Relaxed structures from a DFT study of these cases:
- MoOF4 adsorbed on bare W(110)
- the reaction MoOF4 → MoF4* + O* on bare W(110)
- the reaction MoOF4 → MoOF3* + F* on bare W(110)

They can include metastable forms and reference structures, such as a clean host or a free molecule. Learned potentials proposed many of the starting structures, and made any amorphous part.

A slab (F4MoOW64), relaxed in r2SCAN+rVV10 with the first 32 atoms held:
70
Lattice="10.9511 0 0 -3.6504 10.3248 0 0 0 25" pbc="T T F"
W 0.913 1.291 6
W 3.65 1.291 6
W 6.388 1.291 6
W 9.126 1.291 6
W 0 3.872 6
W 2.738 3.872 6
W 5.476 3.872 6
W 8.213 3.872 6
W -0.913 6.453 6
W 1.825 6.453 6
W 4.563 6.453 6
W 7.301 6.453 6
W -1.825 9.034 6
W 0.913 9.034 6
W 3.65 9.034 6
W 6.388 9.034 6
W 0 0 8.235
W 2.738 0 8.235
W 5.476 0 8.235
W 8.213 0 8.235
W -0.913 2.581 8.235
W 1.825 2.581 8.235
W 4.563 2.581 8.235
W 7.301 2.581 8.235
W -1.825 5.162 8.235
W 0.913 5.162 8.235
W 3.65 5.162 8.235
W 6.388 5.162 8.235
W -2.738 7.744 8.235
W 0 7.744 8.235
W 2.738 7.744 8.235
W 5.476 7.744 8.235
W 0.919 1.276 10.47
W 3.651 1.29 10.468
W 6.381 1.305 10.469
W 9.126 1.291 10.482
W -0.019 3.849 10.451
W 2.716 3.876 10.482
W 5.449 3.89 10.485
W 8.197 3.874 10.469
W -0.895 6.436 10.482
W 1.827 6.452 10.497
W 4.552 6.472 10.482
W 7.302 6.452 10.468
W -1.797 9.015 10.483
W 0.934 9.023 10.482
W 6.404 9.033 10.47
W 3.665 9.059 10.451
W 8.231 0.023 12.601
W 5.472 0.055 12.612
W 1.823 2.528 12.608
W 4.555 2.583 12.635
W 7.286 2.592 12.634
W 10.023 2.557 12.6
W 9.073 5.147 12.612
W 6.384 5.169 12.635
W -2.723 7.739 12.624
W 5.525 7.763 12.608
W -3.635 10.314 12.634
W -0.903 10.312 12.624
W 0.845 5.077 12.697
W 2.795 7.835 12.698
W 3.651 5.162 12.803
W 0.025 7.726 12.794
F 0.626 4.86 14.815
O 3.429 5.319 14.792
Mo 1.96 6.357 14.79
F 0.131 7.65 14.794
F 2.929 8.113 14.815
F 1.627 6.592 16.646

A slab (F4MoOW64), relaxed in r2SCAN+rVV10 with the first 32 atoms held:
70
Lattice="10.9511 0 0 -3.6504 10.3248 0 0 0 25" pbc="T T F"
W 0.913 1.291 6
W 3.65 1.291 6
W 6.388 1.291 6
W 9.126 1.291 6
W 0 3.872 6
W 2.738 3.872 6
W 5.476 3.872 6
W 8.213 3.872 6
W -0.913 6.453 6
W 1.825 6.453 6
W 4.563 6.453 6
W 7.301 6.453 6
W -1.825 9.034 6
W 0.913 9.034 6
W 3.65 9.034 6
W 6.388 9.034 6
W 0 0 8.235
W 2.738 0 8.235
W 5.476 0 8.235
W 8.213 0 8.235
W -0.913 2.581 8.235
W 1.825 2.581 8.235
W 4.563 2.581 8.235
W 7.301 2.581 8.235
W -1.825 5.162 8.235
W 0.913 5.162 8.235
W 3.65 5.162 8.235
W 6.388 5.162 8.235
W -2.738 7.744 8.235
W 0 7.744 8.235
W 2.738 7.744 8.235
W 5.476 7.744 8.235
W 9.105 1.255 10.445
W 0.914 1.287 10.481
W 3.629 1.308 10.494
W 6.384 1.285 10.476
W 0.017 3.881 10.489
W 2.733 3.882 10.484
W 5.477 3.865 10.469
W 8.216 3.865 10.466
W -0.903 6.44 10.486
W 7.325 6.438 10.473
W 1.832 6.467 10.455
W 4.574 6.453 10.475
W -1.83 9.039 10.469
W 0.906 9.045 10.472
W 3.642 9.033 10.484
W 6.389 9.031 10.49
W 2.708 0.009 12.636
W 5.494 0.006 12.639
W -0.917 2.602 12.57
W 4.569 2.582 12.64
W 7.3 2.579 12.626
W 6.409 5.136 12.625
W 3.67 5.16 12.611
W -2.732 7.729 12.623
W 5.475 7.679 12.61
W -0.006 7.785 12.61
W 2.745 7.763 12.609
W 8.199 0.027 12.68
W 0.97 5.246 12.682
W 7.304 10.277 12.672
W 9.091 5.165 12.798
W 1.843 2.557 12.887
F 5.901 10.22 14.289
F 0.888 5.24 14.736
O 1.535 2.718 14.819
Mo -0.151 3.479 14.784
F -1.602 5.009 14.87
F 9.706 2.406 15.829

A slab (F4MoOW64), relaxed in r2SCAN+rVV10 with the first 32 atoms held:
70
Lattice="10.9511 0 0 -3.6504 10.3248 0 0 0 25" pbc="T T F"
W 0.913 1.291 6
W 3.65 1.291 6
W 6.388 1.291 6
W 9.126 1.291 6
W 0 3.872 6
W 2.738 3.872 6
W 5.476 3.872 6
W 8.213 3.872 6
W -0.913 6.453 6
W 1.825 6.453 6
W 4.563 6.453 6
W 7.301 6.453 6
W -1.825 9.034 6
W 0.913 9.034 6
W 3.65 9.034 6
W 6.388 9.034 6
W 0 0 8.235
W 2.738 0 8.235
W 5.476 0 8.235
W 8.213 0 8.235
W -0.913 2.581 8.235
W 1.825 2.581 8.235
W 4.563 2.581 8.235
W 7.301 2.581 8.235
W -1.825 5.162 8.235
W 0.913 5.162 8.235
W 3.65 5.162 8.235
W 6.388 5.162 8.235
W -2.738 7.744 8.235
W 0 7.744 8.235
W 2.738 7.744 8.235
W 5.476 7.744 8.235
W 0.898 1.269 10.446
W 3.634 1.306 10.488
W 6.368 1.303 10.47
W 9.117 1.291 10.473
W 0.018 3.86 10.492
W 2.732 3.863 10.48
W 5.474 3.88 10.466
W 8.217 3.877 10.47
W -0.897 6.443 10.485
W 1.825 6.455 10.481
W 4.58 6.489 10.454
W 7.303 6.459 10.476
W -1.819 9.023 10.472
W 0.919 9.03 10.472
W 3.65 9.036 10.488
W 6.394 9.031 10.483
W 5.478 0.019 12.621
W 8.213 0.065 12.612
W 7.29 2.605 12.62
W 10.025 2.579 12.623
W 3.651 5.14 12.596
W -1.815 5.166 12.632
W 6.388 5.169 12.625
W 0.028 7.743 12.63
W 8.199 7.738 12.638
W -0.912 10.295 12.615
W 7.292 10.305 12.604
W 1.771 2.508 12.742
W 5.49 7.719 12.683
W 2.739 7.79 12.685
W 4.604 2.588 12.763
W 0.907 5.197 12.77
F 4.137 7.84 14.296
O 1.853 2.604 14.676
Mo 2.924 4.116 14.795
F 4.477 2.796 14.88
F 1.162 5.148 14.882
F 3.694 5.219 16.086

A slab (F4MoOW64), relaxed in r2SCAN+rVV10 with the first 32 atoms held:
70
Lattice="10.9511 0 0 -3.6504 10.3248 0 0 0 25" pbc="T T F"
W 0.913 1.291 6
W 3.65 1.291 6
W 6.388 1.291 6
W 9.126 1.291 6
W 0 3.872 6
W 2.738 3.872 6
W 5.476 3.872 6
W 8.213 3.872 6
W -0.913 6.453 6
W 1.825 6.453 6
W 4.563 6.453 6
W 7.301 6.453 6
W -1.825 9.034 6
W 0.913 9.034 6
W 3.65 9.034 6
W 6.388 9.034 6
W 0 0 8.235
W 2.738 0 8.235
W 5.476 0 8.235
W 8.213 0 8.235
W -0.913 2.581 8.235
W 1.825 2.581 8.235
W 4.563 2.581 8.235
W 7.301 2.581 8.235
W -1.825 5.162 8.235
W 0.913 5.162 8.235
W 3.65 5.162 8.235
W 6.388 5.162 8.235
W -2.738 7.744 8.235
W 0 7.744 8.235
W 2.738 7.744 8.235
W 5.476 7.744 8.235
W 1.797 6.427 10.436
W 0.924 1.292 10.469
W 3.671 1.278 10.486
W 6.398 1.279 10.492
W 9.135 1.304 10.463
W -0.006 3.868 10.482
W 2.745 3.865 10.47
W 5.476 3.872 10.474
W 8.207 3.881 10.477
W -0.936 6.456 10.463
W 4.564 6.455 10.466
W 7.276 6.473 10.491
W -1.826 9.029 10.48
W 0.913 9.023 10.493
W 3.655 9.037 10.498
W 6.371 9.045 10.489
W 0.032 0.022 12.621
W 2.7 0.058 12.623
W -0.906 2.615 12.61
W 1.836 2.592 12.644
W 4.573 2.574 12.634
W 7.298 2.627 12.618
W -1.829 5.192 12.634
W 0.91 5.15 12.594
W 3.646 5.15 12.623
W 6.374 5.183 12.632
W 2.765 7.654 12.592
W -2.731 7.768 12.632
W 8.289 0.07 12.697
W -0.011 7.755 12.694
W 5.491 0.032 12.815
W 5.459 7.759 12.824
O 1.417 8.439 13.955
Mo 3.396 8.91 14.749
F 8.295 0.156 14.805
F 5.264 7.941 14.879
F 5.801 0.178 14.958
F 2.984 7.431 15.831

A slab (F4MoOW64), relaxed in r2SCAN+rVV10 with the first 32 atoms held:
70
Lattice="10.9511 0 0 -3.6504 10.3248 0 0 0 25" pbc="T T F"
W 0.913 1.291 6
W 3.65 1.291 6
W 6.388 1.291 6
W 9.126 1.291 6
W 0 3.872 6
W 2.738 3.872 6
W 5.476 3.872 6
W 8.213 3.872 6
W -0.913 6.453 6
W 1.825 6.453 6
W 4.563 6.453 6
W 7.301 6.453 6
W -1.825 9.034 6
W 0.913 9.034 6
W 3.65 9.034 6
W 6.388 9.034 6
W 0 0 8.235
W 2.738 0 8.235
W 5.476 0 8.235
W 8.213 0 8.235
W -0.913 2.581 8.235
W 1.825 2.581 8.235
W 4.563 2.581 8.235
W 7.301 2.581 8.235
W -1.825 5.162 8.235
W 0.913 5.162 8.235
W 3.65 5.162 8.235
W 6.388 5.162 8.235
W -2.738 7.744 8.235
W 0 7.744 8.235
W 2.738 7.744 8.235
W 5.476 7.744 8.235
W 0.908 1.29 10.483
W 3.647 1.272 10.454
W 6.37 1.302 10.485
W 9.123 1.297 10.47
W 0.001 3.873 10.47
W 2.755 3.853 10.494
W 5.454 3.89 10.51
W 8.198 3.877 10.48
W -0.91 6.453 10.467
W 1.843 6.451 10.494
W 4.567 6.466 10.485
W 7.305 6.456 10.457
W -1.828 9.032 10.477
W 0.922 9.025 10.47
W 3.646 9.046 10.46
W 6.39 9.04 10.476
W -0.001 0.01 12.637
W 8.211 0.001 12.621
W 7.336 2.542 12.613
W 1.808 2.569 12.617
W 10.036 2.583 12.638
W 0.868 5.13 12.611
W -1.818 5.168 12.606
W -2.724 7.742 12.62
W -0.01 7.727 12.626
W 5.514 7.774 12.597
W -0.908 10.315 12.616
W 1.834 10.276 12.617
W 6.388 5.196 12.724
W 2.705 7.765 12.706
W 4.55 2.534 12.778
W 3.658 5.164 12.787
F 3.074 6.672 14.373
O 4.885 2.584 14.739
F 6.675 4.554 14.674
Mo 4.591 4.361 15.026
F 2.931 4.199 15.854
F 5.08 5.764 16.151

A slab (F4MoOW64), relaxed in r2SCAN+rVV10 with the first 32 atoms held:
70
Lattice="10.9511 0 0 -3.6504 10.3248 0 0 0 25" pbc="T T F"
W 0.913 1.291 6
W 3.65 1.291 6
W 6.388 1.291 6
W 9.126 1.291 6
W 0 3.872 6
W 2.738 3.872 6
W 5.476 3.872 6
W 8.213 3.872 6
W -0.913 6.453 6
W 1.825 6.453 6
W 4.563 6.453 6
W 7.301 6.453 6
W -1.825 9.034 6
W 0.913 9.034 6
W 3.65 9.034 6
W 6.388 9.034 6
W 0 0 8.235
W 2.738 0 8.235
W 5.476 0 8.235
W 8.213 0 8.235
W -0.913 2.581 8.235
W 1.825 2.581 8.235
W 4.563 2.581 8.235
W 7.301 2.581 8.235
W -1.825 5.162 8.235
W 0.913 5.162 8.235
W 3.65 5.162 8.235
W 6.388 5.162 8.235
W -2.738 7.744 8.235
W 0 7.744 8.235
W 2.738 7.744 8.235
W 5.476 7.744 8.235
W 0.901 1.291 10.473
W 3.64 1.276 10.458
W 6.378 1.3 10.49
W 9.108 1.303 10.488
W -0.008 3.876 10.47
W 2.753 3.865 10.485
W 5.468 3.86 10.487
W 8.214 3.873 10.482
W 1.845 6.436 10.473
W -0.909 6.453 10.488
W 4.572 6.453 10.465
W 7.33 6.482 10.451
W -1.827 9.043 10.483
W 0.915 9.026 10.474
W 3.656 9.037 10.469
W 6.392 9.039 10.475
W 8.211 0.003 12.633
W 1.787 2.57 12.61
W 10.022 2.609 12.632
W 0.926 5.166 12.621
W 6.369 5.157 12.594
W 2.763 7.736 12.622
W 5.48 7.745 12.624
W 0.061 7.762 12.613
W -0.93 10.308 12.611
W 1.828 10.299 12.618
W 7.297 10.307 12.639
W 4.51 2.5 12.69
W -1.779 5.179 12.683
W 8.186 7.754 12.678
W 7.315 2.577 12.781
W 3.645 5.182 12.771
F -2.193 6.527 14.286
F 4.535 2.558 14.761
F 7.094 2.732 14.875
Mo 5.734 4.263 14.874
F 3.837 5.029 14.871
O 6.516 5.36 15.876

A slab (F4MoOW64), relaxed in r2SCAN+rVV10 with the first 32 atoms held:
70
Lattice="10.9511 0 0 -3.6504 10.3248 0 0 0 25" pbc="T T F"
W 0.913 1.291 6
W 3.65 1.291 6
W 6.388 1.291 6
W 9.126 1.291 6
W 0 3.872 6
W 2.738 3.872 6
W 5.476 3.872 6
W 8.213 3.872 6
W -0.913 6.453 6
W 1.825 6.453 6
W 4.563 6.453 6
W 7.301 6.453 6
W -1.825 9.034 6
W 0.913 9.034 6
W 3.65 9.034 6
W 6.388 9.034 6
W 0 0 8.235
W 2.738 0 8.235
W 5.476 0 8.235
W 8.213 0 8.235
W -0.913 2.581 8.235
W 1.825 2.581 8.235
W 4.563 2.581 8.235
W 7.301 2.581 8.235
W -1.825 5.162 8.235
W 0.913 5.162 8.235
W 3.65 5.162 8.235
W 6.388 5.162 8.235
W -2.738 7.744 8.235
W 0 7.744 8.235
W 2.738 7.744 8.235
W 5.476 7.744 8.235
W 0.922 1.305 10.458
W 3.659 1.291 10.474
W 6.41 1.278 10.472
W 9.137 1.279 10.485
W -0.005 3.882 10.472
W 2.729 3.871 10.482
W 5.476 3.869 10.488
W 8.206 3.879 10.47
W 1.822 6.447 10.475
W 4.546 6.416 10.451
W -0.93 6.465 10.488
W 7.299 6.452 10.482
W -1.837 9.041 10.49
W 0.912 9.029 10.469
W 3.653 9.025 10.465
W 6.396 9.045 10.487
W 2.762 0.006 12.618
W 4.565 2.517 12.613
W -0.914 2.621 12.61
W 1.835 2.604 12.611
W 7.3 2.569 12.621
W 0.928 5.172 12.639
W 9.094 5.169 12.631
W -0.005 7.745 12.633
W 2.736 7.74 12.624
W 5.473 7.764 12.595
W 1.841 10.303 12.622
W 0.058 0.077 12.689
W 6.387 5.113 12.684
W 3.632 5.184 12.678
W 8.193 -0.001 12.771
W -2.729 7.731 12.781
F 4.981 5.062 14.287
F 0.013 0.034 14.76
F 8.001 7.889 14.874
Mo 6.104 8.661 14.874
F 4.749 10.195 14.871
O 5.329 7.56 15.878

A slab (F4MoOW64), relaxed in r2SCAN+rVV10 with the first 32 atoms held:
70
Lattice="10.9511 0 0 -3.6504 10.3248 0 0 0 25" pbc="T T F"
W 0.913 1.291 6
W 3.65 1.291 6
W 6.388 1.291 6
W 9.126 1.291 6
W 0 3.872 6
W 2.738 3.872 6
W 5.476 3.872 6
W 8.213 3.872 6
W -0.913 6.453 6
W 1.825 6.453 6
W 4.563 6.453 6
W 7.301 6.453 6
W -1.825 9.034 6
W 0.913 9.034 6
W 3.65 9.034 6
W 6.388 9.034 6
W 0 0 8.235
W 2.738 0 8.235
W 5.476 0 8.235
W 8.213 0 8.235
W -0.913 2.581 8.235
W 1.825 2.581 8.235
W 4.563 2.581 8.235
W 7.301 2.581 8.235
W -1.825 5.162 8.235
W 0.913 5.162 8.235
W 3.65 5.162 8.235
W 6.388 5.162 8.235
W -2.738 7.744 8.235
W 0 7.744 8.235
W 2.738 7.744 8.235
W 5.476 7.744 8.235
W 1.842 6.483 10.443
W 0.899 1.293 10.489
W 3.621 1.31 10.489
W 6.376 1.288 10.468
W 9.105 1.256 10.456
W 0.01 3.872 10.489
W 2.73 3.891 10.481
W 5.478 3.866 10.469
W 8.228 3.858 10.476
W -0.894 6.441 10.484
W 7.329 6.433 10.473
W 4.582 6.451 10.473
W -1.827 9.04 10.47
W 3.645 9.036 10.484
W 6.393 9.023 10.487
W 0.902 9.052 10.468
W 2.709 0.012 12.639
W 5.484 0.005 12.635
W 8.171 0.008 12.649
W 9.971 2.523 12.639
W 4.553 2.582 12.639
W 7.257 2.571 12.612
W 6.414 5.145 12.626
W 3.692 5.17 12.61
W -2.719 7.708 12.623
W 5.486 7.668 12.619
W -0.009 7.801 12.611
W 2.745 7.764 12.59
W 0.988 5.274 12.676
W 7.315 10.249 12.656
W -1.813 5.149 12.781
W 1.835 2.595 12.852
F 5.874 10.036 14.243
Mo 0.083 3.812 14.656
F 9.742 2.297 14.767
O 1.58 2.745 14.813
F 1.071 5.541 14.817
F -1.614 5.004 14.899
